Relaxed structures: amorphous In50Sn26Si15Al9 oxide

A learned potential made each cell by melting and quenching, and DFT then relaxed it at 0 K.

A cell of the glass, with its volume free (Al3In19O65Si6Sn10), relaxed in r2SCAN+rVV10:
103
Lattice="10.9234 0 0 0 10.9234 0 0 0 10.9234" pbc="T T T"
O 10.232 0.878 0.068
O 1.032 5.768 0.11
O 8.034 7.018 0.098
Sn 2.305 10.404 0.137
O 4.444 10.682 0.296
In 5.737 6.307 0.486
O 0.716 9.271 0.663
O 5.653 8.467 0.789
O 0.33 3.347 0.876
In 2.006 7.476 0.856
Sn 9.523 2.477 1.189
O 5.251 3.745 1.177
O 3.839 6.438 1.348
O 2.266 1.014 1.518
In 3.451 2.763 1.52
Si 4.622 9.536 1.458
O 7.64 2.723 1.613
O 9.593 5.407 1.58
Si 8.65 6.694 1.584
In 9.933 10.072 1.586
Al 0.42 4.977 1.739
O 7.768 10.44 1.661
O 3.101 9.214 1.983
O 7.123 6.368 2.235
O 9.469 7.956 2.264
O 2.32 4.25 2.545
O 9.809 1.099 2.593
O 1.155 6.516 2.648
O 5.362 10.26 2.678
In 6.257 3.382 3.018
Si 6.946 10.304 3.059
O 10.669 3.902 3.308
In 3.468 6.028 3.33
In 2.352 10.878 3.299
O 4.539 2.166 3.416
O 0.453 9.911 3.361
O 7.312 8.953 3.833
O 6.809 0.796 3.936
In 0.049 7.861 3.883
O 5.515 5.202 4.049
O 4.58 7.738 4.016
Sn 6.583 7.078 4.069
O 1.738 1.798 4.348
Sn 1.554 3.733 4.346
In 10.739 0.929 4.389
O 7.603 3.27 4.639
O 8.435 6.04 4.607
O 3.802 10.627 4.741
Al 5.065 1.025 4.754
Sn 9.416 4.282 4.89
O 1.896 7.768 5.038
O 9.091 10.743 5.131
O 3.091 4.837 5.213
O 0.482 4.981 5.52
Sn 3.591 8.747 5.522
Sn 7.94 1.436 5.608
O 9.839 2.408 5.623
O 10.016 7.909 5.834
In 5.061 4.266 5.925
O 0.85 10.719 5.909
O 6.583 7.58 5.99
O 5.182 2.245 6.079
O 6.251 0.072 6.196
In 1.945 6.192 6.525
Sn 10.164 9.721 6.589
In 8.309 6.548 6.694
O 3.85 7.232 6.833
O 9.153 4.718 6.919
In 6.903 9.222 7.125
O 6.363 5.264 7.248
O 3.312 9.835 7.251
O 7.702 2.271 7.451
In 1.85 0.402 7.593
O 8.53 10.498 7.597
O 2.658 2.394 7.806
In 6.008 1.028 8.04
O 4.207 4.456 8.243
O 8.011 7.818 8.248
Sn 9.292 3.321 8.275
O 10.492 1.722 8.404
O 0.077 9.958 8.399
O 1.799 6.263 8.532
Si 5.547 5.377 8.64
In 3.998 8.378 8.627
O 5.726 9.773 8.769
Si 3.628 3.046 8.92
O 0.135 4.245 8.998
Sn 9.479 0.145 9.291
O 4.991 2.217 9.335
O 5.153 6.799 9.325
O 10.25 6.769 9.268
Si 0.563 5.774 9.451
O 1.95 0.713 9.627
Al 8.932 7.746 9.71
O 7.384 0.869 9.829
O 6.375 4.797 9.913
In 0.924 2.501 9.984
O 8.728 3.231 10.182
O 2.83 8.638 10.232
O 2.87 3.302 10.35
O 8.87 9.415 10.341
In 6.664 2.852 10.665
In 6.769 9.969 10.669

A cell of the glass, with its volume free (Al4In18O61Si5Sn9), relaxed in r2SCAN+rVV10:
97
Lattice="10.7146 0 0 0 10.7146 0 0 0 10.7146" pbc="T T T"
O 1.268 7.78 0.118
O 9.459 7.406 0.2
Sn 5.625 8.694 0.211
Sn 8.218 0.73 0.406
Si 3.726 5.003 0.38
O 6.627 7.071 0.583
In 2.627 0.264 0.75
O 0.248 4.413 0.81
O 3.427 6.531 0.807
O 3.766 9.055 0.833
O 5.144 4.48 0.938
O 8.165 4.838 0.989
O 9.752 10.255 0.967
O 2.748 3.93 1.185
Sn 0.059 6.397 1.298
O 6.732 10.025 1.324
O 1.249 1.776 1.495
Al 2.476 7.986 1.469
Si 1.278 3.4 1.636
In 4.571 2.654 1.925
O 8.999 1.831 2.094
In 6.572 5.636 2.115
O 1.797 9.675 2.356
O 4.082 0.571 2.458
O 6.315 1.727 2.469
In 10.572 0.381 2.625
In 9.311 3.856 2.564
O 1.55 6.942 2.594
Al 5.938 0.009 2.765
O 9.748 5.917 2.933
O 0.775 3.653 3.169
O 6.278 4.073 3.391
O 7.235 7.032 3.551
O 5.113 9.327 3.612
O 3.656 3.327 3.785
O 9.523 9.574 3.835
Sn 3.215 10.039 3.825
Al 6.97 2.368 3.965
O 7.22 0.323 4.155
O 4.302 6.178 4.171
In 9.151 7.258 4.4
O 0.435 1.179 4.505
O 8.413 3.311 4.598
In 2.136 6.451 4.564
In 5.719 7.706 4.723
In 1.95 2.748 4.833
Si 8.379 10.137 4.841
Sn 4.962 4.394 4.94
O 2.65 8.516 4.994
O 3.166 0.667 5.216
O 5.876 2.549 5.35
O 0.277 7.355 5.495
O 7.944 8.752 5.645
O 1.861 4.719 5.67
Si 8.116 4.308 5.917
O 6.699 5.155 5.919
O 9.201 5.521 5.868
O 9.031 0.402 6.006
Si 10.501 1.124 6.015
In 4.757 1.312 6.495
In 1.199 8.929 6.53
O 10.663 2.587 6.634
O 5.165 7.685 6.65
O 2.905 2.518 6.837
O 0.753 0.179 6.936
O 4.354 4.885 6.872
O 6.009 10.248 6.853
O 8.222 3.448 7.311
In 10.249 6.485 7.404
Sn 2.574 4.354 7.63
In 5.827 6.097 7.802
In 7.843 9.322 7.752
O 10.231 8.507 7.944
Sn 4.596 9.196 7.871
O 1.495 6.023 8.034
O 2.658 8.655 7.954
O 3.84 0.376 8.28
O 5.569 2.23 8.252
In 1.949 1.214 8.365
O 7.554 7.33 8.454
In 10.183 3.385 8.554
Sn 7.173 3.02 9.038
O 1.461 3.176 8.963
O 9.591 5.321 8.996
O 6.673 4.906 9.296
O 4.775 7.626 9.253
In 2.688 7.104 9.361
O 8.568 10.273 9.402
Al 5.106 1.061 9.549
O 3.517 5.014 9.479
O 5.712 10.043 9.489
O 8.923 2.344 9.782
O 1.332 10.624 9.866
In 10.415 9.252 9.954
Sn 8.086 6.168 10.099
O 6.567 1.708 10.498
O 3.929 1.668 10.708

A cell of the glass, with its volume free (Al3In19O65Si6Sn10), relaxed in r2SCAN+rVV10:
103
Lattice="10.9444 0 0 0 10.9444 0 0 0 10.9444" pbc="T T T"
O 7.518 0.206 0.077
O 2.223 2.846 0.571
In 4.245 2.033 0.806
O 7.192 5.107 0.795
O 6.394 7.758 0.897
O 9.336 8.331 0.864
O 1.724 10.75 0.85
O 10.054 0.445 0.96
In 9.165 4.361 1.075
O 1.445 5.32 1.12
Sn 0.039 9.539 1.056
In 0.7 1.727 1.338
In 3.746 9.919 1.35
O 4.342 4.147 1.355
Si 7.015 0.605 1.587
Al 2.618 4.145 1.747
O 1.111 7.99 1.683
O 6.372 2.074 1.75
In 7.731 8.953 1.91
O 5.915 10.361 1.942
O 10.33 3.136 2.231
Al 0.523 6.418 2.24
Sn 6.04 4.226 2.413
O 9.774 5.977 2.378
O 8.131 0.14 2.692
O 3.77 0.958 2.686
O 3.653 8.583 2.914
O 7.99 4.07 3.133
O 10.57 9.474 3.147
O 0.68 1.006 3.302
O 2.217 3.6 3.332
O 5.963 6.036 3.255
In 1.674 8.6 3.737
Sn 9.845 0.249 3.799
Al 9.52 3.382 3.779
In 8.073 6.15 3.832
O 1.411 6.486 3.775
In 5.412 8.038 3.804
O 7.544 8.193 3.802
O 5.17 3.208 3.877
In 5.424 1.043 4.151
In 2.321 1.658 4.299
O 9.281 1.921 4.647
O 10.238 4.462 4.947
O 5.675 10.033 4.927
In 1.853 4.808 4.99
O 2.322 10.234 4.975
O 9.498 6.868 5.295
O 8.898 10.447 5.467
O 3.896 1.439 5.616
O 3.802 5.288 5.607
O 6.656 1.941 5.669
In 5.797 3.899 5.703
O 7.216 5.366 5.687
O 4.787 7.745 5.84
O 0.4 8.846 5.798
O 1.613 2.955 5.945
Si 10.192 5.594 6.084
Sn 9.216 8.655 6.13
Si 1.33 10.163 6.26
O 0.427 0.534 6.411
In 8.357 1.294 6.531
O 0.781 5.908 6.5
Si 4.167 6.455 6.633
O 7.365 8.289 6.827
Sn 5.643 9.408 6.791
Si 4.12 1.637 7.198
O 4.712 3.161 7.418
O 9.71 2.489 7.507
O 9.365 5.37 7.464
O 5.205 0.449 7.581
Sn 0.842 2.154 7.606
In 7.381 6.255 7.598
O 3.074 7.112 7.628
O 5.277 5.859 7.679
In 1.065 7.669 7.654
O 1.951 9.663 7.699
O 9.921 8.03 7.86
O 2.784 1.418 8.116
O 8.052 0.366 8.473
O 7.218 4.299 8.618
O 0.523 3.826 8.735
O 5.367 9.025 8.702
Sn 9.251 3.894 8.881
Sn 5.135 4.252 9.143
O 0.475 1.085 9.334
In 6.034 0.359 9.5
O 3.216 5.013 9.495
In 4.044 7.483 9.503
O 0.907 6.986 9.609
In 2.192 10.659 9.614
O 7.77 6.876 9.686
Sn 9.488 0.587 9.935
In 9.76 7.57 9.894
O 5.389 2.509 10.03
Sn 1.307 5.085 10.024
O 10.571 9.65 9.965
O 5.361 6.029 10.243
O 9.996 5.261 10.313
O 9.135 2.619 10.427
O 3.01 8.845 10.533
O 4.204 0.25 10.623
Si 6.76 6.498 10.927

A cell of the glass, with its volume free (Al3In19O63Si5Sn10), relaxed in r2SCAN+rVV10:
100
Lattice="10.871 0 0 0 10.871 0 0 0 10.871" pbc="T T T"
O 4.294 3.453 0.117
O 5.243 6.416 0.16
O 1.715 8.675 0.156
O 8.782 7.22 0.284
O 0.376 1.677 0.36
In 9.56 0.349 0.472
In 6.17 4.569 0.486
O 6.936 9.148 0.959
Sn 4.256 1.444 1.095
O 8.15 4.312 1.132
Si 0.703 5.349 1.403
Al 3.389 4.094 1.472
O 2.314 5.418 1.483
O 9.971 9.375 1.497
O 3.69 7.928 1.698
O 0.172 3.859 1.834
O 4.014 10.466 1.788
O 2.675 2.565 1.923
Al 0.951 2.088 2.026
Sn 2.271 9.378 1.959
Sn 8.428 8.215 2.064
O 0.076 6.599 2.179
O 1.25 0.204 2.293
O 9.325 1.4 2.306
O 5.636 2.097 2.327
O 4.764 4.709 2.361
In 5.554 9.22 2.535
O 6.703 7.23 2.784
In 9.116 3.601 2.942
In 4.054 6.512 3.172
O 7.72 10.124 3.325
Si 8.759 0.529 3.567
O 0.643 2.124 3.78
O 1.518 8.814 3.832
O 7.434 4.396 3.885
O 9.087 7.493 3.92
In 5.507 3.373 3.975
O 4.429 8.42 4.112
In 0.366 6.798 4.189
Sn 1.04 0.18 4.335
O 10.378 4.693 4.419
O 9.941 10.549 4.385
O 8.245 1.748 4.495
O 2.407 5.995 4.467
O 3.08 10.823 4.537
Sn 7.12 6.276 4.577
O 5.201 5.51 4.819
O 3.377 3.4 5.144
In 1.282 3.615 5.111
In 8.525 9.041 5.237
O 6.725 8.013 5.476
Sn 3.096 8.986 5.505
O 5.675 1.982 5.565
In 3.693 1.377 6.032
Sn 3.611 5.471 6.114
O 1.386 0.92 6.152
O 10.82 6.672 6.218
Sn 7.462 1.502 6.359
In 9.552 4.653 6.44
O 7.869 5.857 6.407
O 7.335 10.335 6.355
O 1.38 8.906 6.541
O 0.004 3.083 6.644
O 3.887 7.429 6.631
O 4.213 10.146 6.884
O 7.987 3.264 7.008
O 9.675 8.862 7.039
O 1.968 4.797 7.051
Si 0.193 7.989 7.142
O 9.348 0.83 7.188
Al 0.108 1.46 7.233
In 5.653 8.602 7.151
O 4.798 4.731 7.547
In 6.803 4.678 7.847
O 3.825 1.784 8.059
Sn 8.478 10.165 8.157
O 6.913 0.813 8.362
O 10.006 4.85 8.545
O 7.215 8.647 8.52
O 0.467 7.414 8.661
O 0.745 0.977 8.764
Sn 1.056 5.276 8.804
In 3.765 3.662 8.97
In 4.105 10.806 9.003
O 2.871 5.719 9.45
O 4.602 8.802 9.394
O 6.359 3.216 9.509
O 7.255 5.736 9.538
O 1.722 3.322 9.626
O 9.623 9.887 9.733
Si 6.779 1.659 9.768
Si 1.419 1.74 9.968
In 6.668 7.729 10.277
O 5.493 0.854 10.449
In 9.064 5.186 10.378
O 2.795 0.943 10.47
In 3.443 7.391 10.487
O 8.142 1.557 10.565
In 10.613 8.203 10.581
O 0.258 5.7 10.732

A cell of the glass, with its volume free (Al4In18O63Si6Sn9), relaxed in r2SCAN+rVV10:
100
Lattice="10.9464 0 0 0 10.9464 0 0 0 10.9464" pbc="T T T"
O 1.61 1.606 0.131
In 8.027 5.278 0.197
O 9.227 9.446 0.247
In 2.829 9.617 0.326
O 2.637 5.699 0.375
In 10.375 7.649 0.537
O 6.778 2.307 0.573
In 10.753 2.783 0.867
O 6.171 6.178 0.92
O 4.503 3.425 1.131
O 6.724 9.234 1.219
O 3.968 7.999 1.308
In 3.084 2.056 1.544
O 8.88 3.695 1.573
O 9.038 6.452 1.599
O 3.448 0.044 1.689
Si 1.708 5.648 1.738
In 4.535 5.407 1.84
O 0.533 4.511 1.87
O 0.946 7.083 1.943
Sn 7.565 2.548 2.552
O 8.243 0.707 2.777
O 2.804 5.353 2.896
Si 4.244 8.277 2.909
O 10.765 1.995 2.99
In 9.729 5.117 3.09
In 7.114 9.788 3.175
O 0.744 10.148 3.269
O 5.087 9.558 3.36
O 2.579 1.974 3.5
O 5.814 2.209 3.458
O 4.994 6.926 3.485
O 2.822 8.572 3.56
In 2.736 10.76 3.666
Sn 10.061 0.234 3.787
O 9.064 9.434 3.762
O 8.153 3.97 4.044
In 0.925 7.99 3.979
Al 1.065 2.491 4.185
O 10.17 6.778 4.194
O 7.334 7.696 4.322
O 0.668 4.105 4.722
Si 5.938 7.081 4.875
Si 5.765 1.691 4.996
O 6.13 0.055 5.092
Sn 9.121 8.075 5.3
O 6.14 5.564 5.352
O 9.201 0.76 5.514
O 0.831 1.319 5.513
O 3.374 10.449 5.602
O 4.406 2.11 5.748
O 0.022 9.054 5.704
O 1.633 6.884 5.772
O 6.967 2.29 5.917
O 5.21 8.121 5.855
Sn 7.428 4.24 5.992
Al 4.959 9.834 6.016
Sn 1.48 4.991 6.288
In 7.645 0.074 6.745
O 8.02 8.992 6.716
In 10.139 2.065 6.841
O 9.14 3.986 6.895
O 9.811 6.828 6.909
In 1.801 10.937 6.885
O 3.17 4.489 7.192
Sn 0.635 7.958 7.349
O 0.667 3.489 7.521
O 5.812 4.116 7.509
O 5.66 10.489 7.544
Sn 4.29 2.797 7.604
O 2.927 1.399 8.049
O 2.012 9.224 7.979
O 7.273 6.05 8.066
O 8.552 1.286 8.152
O 1.104 6.092 8.246
O 0.385 0.924 8.405
In 8.519 7.713 8.366
In 10.164 4.849 8.645
Si 5.982 5.319 8.634
O 10.233 8.914 8.613
O 4.737 6.335 9.077
Sn 1.597 2.408 9.191
Al 5.513 10.87 9.234
O 5.471 1.734 9.257
In 2.794 5.404 9.28
O 3.607 3.436 9.554
O 8.787 3.728 9.825
O 7.194 8.337 9.848
O 9.489 6.426 9.898
In 10.666 10.493 9.879
Sn 8.079 1.867 9.989
O 6.23 4.418 9.975
O 0.623 3.904 10.086
O 4.52 9.665 10.055
O 7.166 10.86 10.065
Al 5.315 3.026 10.556
In 5.389 7.751 10.695
O 9.738 1.201 10.877
O 0.923 9.149 10.936
Si 7.653 9.515 10.904

A cell of the glass, with its volume free (Al3In19O65Si6Sn10), relaxed in r2SCAN+rVV10:
103
Lattice="10.9374 0 0 0 10.9374 0 0 0 10.9374" pbc="T T T"
Sn 4.095 8.395 0.054
O 1.427 5.64 0.168
O 3.692 10.558 0.287
Al 5.523 0.272 0.491
O 10.294 3.637 0.546
O 7.764 5.429 0.54
Sn 6.41 3.821 0.598
Sn 0.503 7.55 0.553
In 0.209 1.771 0.72
O 5.246 2.095 0.806
O 2.362 8.244 1.103
O 1.881 3.071 1.188
O 10.871 9.19 1.584
O 9.288 1.274 1.703
O 10.411 6.274 1.746
O 7.983 8.076 1.657
In 2.034 10.243 1.756
Sn 0.672 4.572 1.877
O 5.075 4.672 1.932
O 4.922 7.958 1.92
In 3.717 2.842 2.148
O 6.164 10.788 2.117
O 7.578 3.232 2.3
O 0.72 0.639 2.651
Si 9.049 2.59 2.696
In 3.805 6.444 2.729
Sn 6.472 8.912 2.839
O 3.423 0.736 2.907
In 9.803 10.429 2.89
O 1.822 5.863 2.979
In 8.736 6.569 2.96
O 10.411 3.441 3.054
In 6.375 4.345 3.848
In 5.456 0.81 3.865
O 2.368 3.357 3.877
O 8.052 9.772 3.894
O 4.983 2.82 3.963
O 6.813 7.288 3.975
O 2.731 8.249 3.951
O 8.899 1.793 4.147
O 8.374 4.927 4.145
In 1.894 1.412 4.24
O 5.008 9.712 4.266
O 4.67 5.649 4.489
O 9.962 7.111 4.548
In 1.088 7.008 4.694
O 10.692 9.62 4.678
Si 3.601 9.227 4.927
In 3.586 4.054 5.428
O 2.623 10.481 5.424
Si 9.745 1.867 5.534
In 8.865 8.731 5.549
O 0.295 1.183 5.552
O 6.413 1.253 5.626
In 5.864 6.843 5.866
O 6.675 4.76 6.008
O 9.862 3.387 6.087
Sn 8.668 5.314 6.15
O 2.26 5.729 6.058
O 4.2 8.309 6.165
Sn 0.717 10.144 6.314
O 8.948 0.781 6.449
O 7.853 7.198 6.556
O 1.398 8.199 6.639
Si 7.345 0.668 6.743
O 2.178 2.844 6.751
O 10.473 5.927 6.781
In 0.724 4.237 6.908
O 4.63 3.304 7.1
O 7.06 10.059 7.135
O 10.002 9.244 7.353
Sn 3.016 7.286 7.483
O 4.743 6.281 7.694
In 6.462 3.706 7.825
O 7.279 1.702 8.075
Al 3.326 2.767 8.13
O 8.335 4.604 8.077
O 1.09 10.894 8.104
In 10.747 7.405 8.187
O 1.732 6.335 8.68
O 3.744 1.226 8.797
O 0.374 4.214 9.011
O 3.435 8.88 8.97
In 6.786 9.424 9.022
O 2.927 4 9.325
Al 5.294 6.069 9.365
O 6.628 7.25 9.372
In 10.35 10.216 9.41
Sn 2.625 10.726 9.392
O 9.474 1.107 9.607
Si 7.922 1.507 9.633
Si 1.709 4.978 9.629
O 5.757 4.426 9.688
O 0.656 8.568 9.756
In 9.34 4.493 9.903
O 8.632 9.076 9.91
O 9.815 6.603 9.993
O 6.845 0.484 10.21
O 7.824 2.949 10.327
O 4.099 6.519 10.506
O 1.113 0.166 10.738
Sn 8.061 7.311 10.758
O 5.802 9.378 10.802
